Relaxed structures from a DFT study of these cases:
- solid Ru(C5H5)2; molecular crystal, 4 formula units per primitive cell
- gaseous Ru(C5H5)2; 4 formula units per primitive cell

They can include metastable forms, forms that only their symmetry keeps from distorting, and reference structures, such as a clean host or a free molecule. Many lattices were held, and may come from another functional.

The crystal (Ru(C5H5)2), relaxed in rev-vdW-DF2 with the lattice free:
{"group": "Pnma", "cell": {"a": 6.962, "b": 8.77, "c": 12.77}, "sites": [["C", "4c", 0.018, 0.75, 0.5806], ["C", "4c", 0.2444, 0.25, 0.6669], ["C", "8d", 0.018, 0.1682, 0.9215], ["C", "8d", 0.0873, 0.1173, 0.3867], ["C", "8d", 0.1508, 0.6177, 0.133], ["C", "8d", 0.2425, 0.6682, 0.8336], ["H", "4c", 0.1111, 0.25, 0.7115], ["H", "4c", 0.1552, 0.75, 0.5396], ["H", "8d", 0.0439, 0.5008, 0.3994], ["H", "8d", 0.1261, 0.0935, 0.9558], ["H", "8d", 0.1323, 0.5961, 0.7991], ["H", "8d", 0.1908, 0.0006, 0.1471], ["Ru", "4c", 0.2365, 0.75, 0.9954]]}

A free molecule (10 C, 10 H and 1 Ru atoms), relaxed in rev-vdW-DF2:
21
pbc="F F F"
H -2.272 0.261 1.846
H -0.457 2.277 1.8
H -0.914 -2.088 1.855
H 2.021 1.175 1.781
H 1.739 -1.524 1.814
H 2.272 -0.261 -1.846
H 0.457 -2.277 -1.8
H 0.914 2.088 -1.855
H -2.021 -1.175 -1.781
H -1.739 1.524 -1.814
C -1.19 0.147 1.827
C -0.231 1.214 1.803
C -0.473 -1.095 1.832
C 1.08 0.631 1.793
C 0.93 -0.796 1.81
C 1.19 -0.147 -1.827
C 0.231 -1.214 -1.803
C 0.473 1.095 -1.832
C -1.08 -0.631 -1.793
C -0.93 0.796 -1.81
Ru 0 0 0
